Relaxed structures from a DFT study of the aqueous equilibrium [Cu(CH2N5)(H2O)] ⇌ [Cu(CH2N5)(OH)]⁻ + H⁺; ligand, in any protonation state: 5-aminotetrazolate

They can include metastable forms and fragments. Learned potentials proposed many of the starting structures.

A dissolved species (1 C, 1 Cu, 4 H, 5 N and 1 O atoms, singlet), relaxed in B3LYP-D4 in a continuum of water:
12
pbc="F F F"
Cu -0.036 1.415 0.389
N -0.425 -1.502 -1.298
C 0.066 -1.503 -0.019
N 0.23 -0.403 0.745
N 0.67 -0.852 1.95
N 0.758 -2.14 1.896
N 0.388 -2.595 0.68
H -0.299 -0.64 -1.822
H -0.215 -2.338 -1.839
O -0.296 3.292 0.08
H -1.179 3.552 -0.235
H 0.336 3.713 -0.529

A dissolved species (1 C, 1 Cu, 4 H, 5 N and 1 O atoms, singlet), relaxed in B3LYP-D4 in a continuum of water:
12
pbc="F F F"
Cu 0.804 -0.417 -1.152
N -1.773 0.626 0.8
C -0.61 0.176 1.368
N 0.454 -0.288 0.683
N 1.352 -0.691 1.621
N 0.841 -0.477 2.789
N -0.39 0.066 2.681
H -2.35 1.204 1.405
H -1.694 0.988 -0.147
O 1.214 -0.588 -3.021
H 1.69 0.163 -3.417
H 0.461 -0.764 -3.61

A dissolved species (1 C, 1 Cu, 4 H, 5 N and 1 O atoms, singlet), relaxed in B3LYP-D4 in a continuum of water:
12
pbc="F F F"
Cu 1.421 1.302 -0.646
N -2.604 -1.697 0.755
C -1.316 -1.251 0.562
N -0.996 -0.058 0.051
N 0.348 -0.097 -0.011
N 0.812 -1.241 0.435
N -0.217 -1.996 0.807
H -3.299 -0.963 0.864
H -2.697 -2.436 1.448
O 2.486 2.766 -1.286
H 2.779 2.703 -2.212
H 3.284 2.966 -0.768

A dissolved species (1 C, 1 Cu, 4 H, 5 N and 1 O atoms, singlet), relaxed in B3LYP-D4 in a continuum of water:
12
pbc="F F F"
Cu 0.697 1.704 -0.907
N -0.894 -2.513 1.708
C -0.865 -1.471 0.809
N 0.156 -0.62 0.668
N -0.291 0.25 -0.258
N -1.505 -0.056 -0.651
N -1.9 -1.142 0.006
H -1.544 -3.259 1.472
H 0.02 -2.86 1.99
O 1.667 3.212 -1.593
H 2.158 3.739 -0.939
H 2.301 3.018 -2.306

A dissolved species (1 C, 1 Cu, 4 H, 5 N and 1 O atoms, singlet), relaxed in B3LYP-D4 in a continuum of water:
12
pbc="F F F"
Cu 0.03 -0.539 -1.365
N -0.469 -0.159 1.97
C -0.008 0.887 1.216
N 0.197 0.846 -0.117
N 0.585 2.101 -0.47
N 0.604 2.834 0.594
N 0.24 2.116 1.678
H -0.296 -0.079 2.969
H -0.289 -1.09 1.6
O -0.149 -1.917 -2.691
H -0.993 -2.401 -2.685
H 0.546 -2.598 -2.698

A dissolved species (1 C, 1 Cu, 4 H, 5 N and 1 O atoms, singlet), relaxed in B3LYP-D4 in a continuum of water:
12
pbc="F F F"
Cu 0 1.989 0.522
N 0.943 -1.284 0.676
C 0.101 -0.851 -0.261
N -0.343 0.405 -0.446
N -1.162 0.383 -1.533
N -1.24 -0.795 -2.01
N -0.464 -1.589 -1.238
H 1.241 -0.652 1.414
H 1.141 -2.276 0.772
O 0.39 3.556 1.404
H -0.369 -2.587 -1.428
H -0.238 3.7 2.128

A dissolved species with 12 outer waters (1 C, 1 Cu, 28 H, 5 N and 13 O atoms, singlet), relaxed in B3LYP-D4 in a continuum of water:
48
pbc="F F F"
Cu 0.174 0.82 -1.359
N -1.205 -1.988 -2.587
C -0.186 -2.072 -1.672
N 0.519 -1.018 -1.227
N 1.352 -1.507 -0.282
N 1.149 -2.78 -0.163
N 0.195 -3.176 -1.021
H -1.055 -1.304 -3.328
H -1.517 -2.888 -2.95
O -0.289 2.654 -1.212
H -1.289 2.724 -1.221
H 0.107 3.3 -1.871
O -2.918 2.424 -1.235
H -2.986 1.437 -1.125
H -3.392 2.799 -0.477
O -2.282 -1.098 1.519
H -1.391 -0.795 1.81
H -2.254 -2.077 1.637
O 0.932 4.408 -2.754
H 1.707 4.585 -2.16
H 1.311 4.037 -3.566
O 0.285 -0.44 2.359
H 0.471 0.462 2.723
H 0.816 -0.511 1.548
O 0.684 -3.243 2.679
H 0.57 -2.281 2.821
H 1.009 -3.285 1.755
O -1.994 -3.829 2.006
H -1.065 -3.706 2.309
H -1.909 -4.356 1.179
O 3.187 0.6 0.394
H 2.64 -0.194 0.196
H 3.8 0.673 -0.354
O 1.773 2.925 0.812
H 0.97 2.875 0.255
H 2.269 2.089 0.621
O -3.069 -0.287 -0.951
H -2.76 -0.585 -0.056
H -2.572 -0.85 -1.578
O -1.596 -5.201 -0.405
H -1.15 -6.051 -0.272
H -0.882 -4.573 -0.691
O 2.945 4.739 -0.931
H 2.593 4.141 -0.227
H 2.973 5.618 -0.525
O 0.746 2.112 3.242
H 1.147 2.49 2.421
H 1.438 2.187 3.917

A dissolved species with 12 outer waters (1 C, 1 Cu, 28 H, 5 N and 13 O atoms, singlet), relaxed in B3LYP-D4 in a continuum of water:
48
pbc="F F F"
Cu 0.361 2.256 1.491
N -1.506 -2.488 0.65
C -1.145 -1.359 1.339
N -0.675 -0.24 0.769
N -0.381 0.56 1.812
N -0.648 -0.035 2.938
N -1.131 -1.247 2.681
H -1.924 -2.323 -0.276
H -2.038 -3.156 1.206
O 1.058 3.918 0.877
H 0.709 4.008 -0.056
H 2.057 3.861 0.799
O 1.944 -0.675 -0.512
H 1.796 -0.486 -1.467
H 1.08 -0.468 -0.102
O -0.1 -2.748 -3.037
H -1.028 -2.557 -2.762
H 0.327 -3.068 -2.208
O -0.778 1.204 -1.712
H -0.127 0.731 -2.283
H -0.765 0.698 -0.865
O 3.835 0.872 0.729
H 3.139 0.335 0.271
H 3.85 0.538 1.639
O 1.034 -3.379 -0.54
H 1.496 -2.514 -0.486
H 0.196 -3.22 -0.052
O -3.243 0.454 -2.603
H -2.356 0.808 -2.337
H -3.327 0.66 -3.546
O 3.678 3.586 0.733
H 3.751 2.596 0.691
H 4.082 3.909 -0.086
O -1.952 -3.062 4.647
H -1.678 -2.405 3.955
H -2.872 -2.837 4.847
O 1.053 -0.314 -3.103
H 0.64 -1.216 -3.197
H 1.496 -0.119 -3.942
O -0.055 3.858 -1.551
H 0.55 4.019 -2.291
H -0.301 2.901 -1.621
O -0.074 1.38 5.319
H -0.314 0.862 4.514
H -0.804 2.007 5.433
O -2.627 -2.149 -2.078
H -2.92 -1.231 -2.312
H -3.366 -2.729 -2.318

A dissolved species with 12 outer waters (1 C, 1 Cu, 30 H, 5 N and 14 O atoms, singlet), relaxed in B3LYP-D4 in a continuum of water:
51
pbc="F F F"
Cu -1.389 0.548 -0.879
N -1.108 -2.154 -2.933
C -0.944 -2.299 -1.587
N -1.102 -1.318 -0.678
N -0.907 -1.904 0.525
N -0.649 -3.156 0.344
N -0.661 -3.453 -0.966
H -0.999 -1.213 -3.302
H -0.689 -2.88 -3.509
O -1.955 2.341 -1.257
H -2.839 2.597 -1.641
H -1.277 2.997 -1.586
O 0.481 1.378 0.517
H 1.233 0.84 0.178
H 0.23 0.928 1.355
O 0.631 4.055 0.702
H 0.699 3.063 0.704
H 1.441 4.388 1.114
O 3.026 -3.71 2.219
H 2.251 -4.313 2.058
H 3.63 -4.193 2.803
O -0.149 -0.312 2.631
H -0.55 -0.945 1.974
H -0.792 -0.209 3.347
O 3.398 -3.121 -0.507
H 3.068 -2.199 -0.538
H 3.394 -3.338 0.451
O 2.55 -0.994 2.477
H 2.661 -1.972 2.482
H 1.603 -0.825 2.677
O 2.558 -0.374 -0.152
H 2.628 -0.581 0.821
H 3.363 0.123 -0.363
O -2.155 3.8 1.17
H -2.143 3.152 0.434
H -1.225 4.102 1.198
O -4.329 3.257 -2.022
H -4.369 3.609 -2.924
H -4.295 4.051 -1.431
O -0.078 4.109 -1.937
H -0.445 4.964 -2.211
H 0.263 4.252 -1.02
O 0.89 -5.214 1.497
H 1.217 -5.447 0.601
H 0.251 -4.488 1.294
O -4.045 5.281 -0.181
H -3.318 4.869 0.349
H -3.661 6.091 -0.551
O 1.603 -5.126 -1.305
H 0.748 -4.638 -1.336
H 2.259 -4.419 -1.104

A dissolved species (1 C, 1 Cu, 3 H, 5 N and 1 O atoms, charge -1, singlet), relaxed in B3LYP-D4 in a continuum of water:
11
pbc="F F F"
Cu 0.272 -0.878 1.544
N -1.393 0.249 -1.176
C -0.153 0.752 -0.876
N 0.58 0.399 0.199
N 1.693 1.176 0.155
N 1.617 1.942 -0.885
N 0.473 1.712 -1.564
H -1.676 0.364 -2.146
H -1.591 -0.678 -0.808
O -0.055 -2.075 2.909
H 0.233 -2.963 2.649

A dissolved species (1 C, 1 Cu, 3 H, 5 N and 1 O atoms, charge -1, singlet), relaxed in B3LYP-D4 in a continuum of water:
11
pbc="F F F"
Cu -1.387 0.827 1.858
N 1.626 -0.315 -2.25
C 0.707 -0.443 -1.231
N 0.434 0.511 -0.335
N -0.556 -0.027 0.404
N -0.861 -1.23 -0.021
N -0.079 -1.525 -1.059
H 1.978 -1.198 -2.612
H 2.367 0.358 -2.072
O -2.245 1.71 3.232
H -1.985 1.333 4.085

A dissolved species (1 C, 1 Cu, 3 H, 5 N and 1 O atoms, charge -1, singlet), relaxed in B3LYP-D4 in a continuum of water:
11
pbc="F F F"
Cu -1.753 0.214 0.291
N 1.504 1.088 0.019
C 1.092 -0.154 -0.391
N -0.183 -0.59 -0.36
N -0.16 -1.831 -0.914
N 1.058 -2.106 -1.251
N 1.881 -1.081 -0.942
H 2.496 1.161 0.233
H 0.91 1.543 0.707
O -3.303 1.037 0.862
H -3.542 0.718 1.745

A dissolved species (1 C, 1 Cu, 3 H, 5 N and 1 O atoms, charge -1, singlet), relaxed in B3LYP-D4 in a continuum of water:
11
pbc="F F F"
Cu 0.666 -1.649 0.076
N -0.275 1.267 -1.36
C -0.599 1.012 -0.051
N -0.305 -0.128 0.605
N -0.862 0.004 1.837
N -1.45 1.156 1.899
N -1.312 1.824 0.734
H 0.527 0.756 -1.721
H -0.271 2.251 -1.615
O 1.568 -3.153 -0.497
H 2.314 -3.339 0.092

A dissolved species (1 C, 1 Cu, 3 H, 5 N and 1 O atoms, charge -1, singlet), relaxed in B3LYP-D4 in a continuum of water:
11
pbc="F F F"
Cu -0.297 -1.816 -1.64
N 0.348 2.419 1.348
C 0.008 1.146 0.947
N 0.261 0.642 -0.266
N -0.304 -0.58 -0.222
N -0.863 -0.799 0.945
N -0.684 0.276 1.71
H 1.136 2.826 0.85
H 0.418 2.538 2.356
O -0.358 -2.991 -3.059
H 0.335 -3.662 -2.968

A dissolved species with 12 outer waters (1 C, 1 Cu, 27 H, 5 N and 13 O atoms, charge -1, singlet), relaxed in B3LYP-D4 in a continuum of water:
47
pbc="F F F"
Cu -0.089 -2.207 0.434
N -2.039 0.509 0.118
C -1.361 0.033 -0.968
N -0.563 -1.053 -0.971
N -0.033 -1.116 -2.216
N -0.476 -0.124 -2.914
N -1.319 0.618 -2.172
H -2.789 1.175 -0.096
H -2.286 -0.178 0.841
O 0.385 -3.215 1.918
H 0.934 -3.983 1.704
O 1.458 -1.444 3.588
H 0.78 -1.297 4.264
H 1.069 -2.137 2.977
O 2.687 -0.046 -0.401
H 2.415 0.652 -1.058
H 1.936 -0.661 -0.39
O -0.195 2.313 1.44
H -0.825 1.662 1.056
H 0.584 1.776 1.731
O -1.85 -3.542 3.273
H -0.99 -3.518 2.753
H -2.352 -4.284 2.905
O 0.43 3.638 -0.902
H -0.412 3.619 -1.408
H 0.218 3.194 -0.043
O -2.87 -1.129 2.433
H -2.524 -2.002 2.747
H -2.705 -0.52 3.168
O -1.96 3.251 -2.334
H -1.752 2.274 -2.427
H -2.11 3.586 -3.231
O 2.03 0.874 2.176
H 2.34 0.568 1.295
H 1.811 0.048 2.672
O 4.329 -1.755 -1.834
H 3.828 -1.084 -1.31
H 4.775 -1.246 -2.527
O 1.938 1.801 -2.232
H 1.305 1.312 -2.785
H 1.388 2.482 -1.761
O -3.988 2.745 -0.527
H -3.915 3.376 0.205
H -3.324 3.048 -1.189
O 1.987 -3.033 -2.835
H 1.286 -2.366 -2.648
H 2.816 -2.614 -2.522

A dissolved species with 12 outer waters (1 C, 1 Cu, 27 H, 5 N and 13 O atoms, charge -1, singlet), relaxed in B3LYP-D4 in a continuum of water:
47
pbc="F F F"
Cu 0.682 0.789 0.304
N 3.313 -0.982 -3.85
C 2.376 -0.877 -2.865
N 2.391 0.045 -1.89
N 1.264 -0.185 -1.197
N 0.605 -1.183 -1.718
N 1.271 -1.646 -2.77
H 3.348 -1.875 -4.333
H 4.223 -0.549 -3.667
O 0.047 1.764 1.74
H 0.344 1.389 2.593
O -3.381 0.094 -0.388
H -4.317 -0.132 -0.283
H -3.126 0.546 0.46
O 5.893 0.471 -3.198
H 6.12 1.068 -3.926
H 5.432 1.041 -2.536
O -3.257 3.873 2.534
H -2.312 4.123 2.36
H -3.387 4.028 3.481
O 4.404 1.822 -1.299
H 3.619 1.233 -1.482
H 4.125 2.708 -1.574
O -0.64 4.303 1.87
H -0.313 3.351 1.838
H -0.079 4.746 2.524
O -0.068 -3.801 -4.029
H -0.873 -3.887 -3.473
H 0.437 -3.056 -3.623
O -2.392 -3.998 -2.411
H -2.425 -4.85 -1.951
H -2.212 -3.33 -1.7
O -1.902 -0.622 3.752
H -2.598 -0.849 4.385
H -2.284 0.071 3.15
O -1.744 -2.11 -0.551
H -0.921 -1.766 -0.986
H -2.359 -1.337 -0.51
O -2.538 1.245 1.915
H -1.555 1.443 1.804
H -2.929 2.111 2.173
O 0.58 0.47 4.27
H 0.547 1.074 5.027
H -0.32 0.07 4.224
O -0.758 -2.554 2.036
H -1.139 -2.387 1.144
H -1.191 -1.902 2.626

A dissolved species with 12 outer waters (1 C, 1 Cu, 29 H, 5 N and 14 O atoms, charge -1, singlet), relaxed in B3LYP-D4 in a continuum of water:
50
pbc="F F F"
Cu 0.323 0.161 1.556
N -0.976 2.183 -0.868
C -0.044 1.255 -1.175
N 0.555 0.429 -0.288
N 1.451 -0.293 -0.999
N 1.393 0.066 -2.234
N 0.472 1.036 -2.399
H -1.521 2.579 -1.638
H -1.435 2.122 0.048
O 0.117 -0.146 3.383
H 0.908 -0.616 3.695
O -2.412 2.026 1.711
H -1.936 2.094 2.57
H -2.757 1.104 1.684
O 1.914 2.483 -4.512
H 2.484 1.69 -4.622
H 1.319 2.209 -3.782
O -1.839 -1.849 3.482
H -1.088 -1.163 3.506
H -2.232 -1.846 4.368
O -3.323 -0.607 1.543
H -2.858 -1.098 2.266
H -4.267 -0.699 1.741
O 3.198 -0.038 -4.371
H 2.887 -0.656 -5.049
H 2.575 -0.158 -3.609
O 0.27 -5.682 5.106
H 0.241 -5.2 5.946
H 0.211 -4.978 4.411
O 2.367 -2.17 3.168
H 2.655 -2.055 2.228
H 3.115 -2.595 3.612
O -1.411 1.137 -4.547
H -0.702 1.05 -3.866
H -0.953 1.529 -5.324
O 0.121 -3.816 3.109
H -0.627 -3.192 3.249
H 0.924 -3.244 3.13
O 0.083 2.41 -6.547
H 0.822 2.464 -5.889
H 0.41 1.824 -7.246
O 3.13 -1.935 0.53
H 4.013 -1.54 0.465
H 2.558 -1.374 -0.057
O -0.972 2.14 4.134
H -1.538 1.983 4.904
H -0.504 1.271 3.967
O -2.626 3.196 -3.192
H -2.228 2.486 -3.756
H -2.263 4.023 -3.543
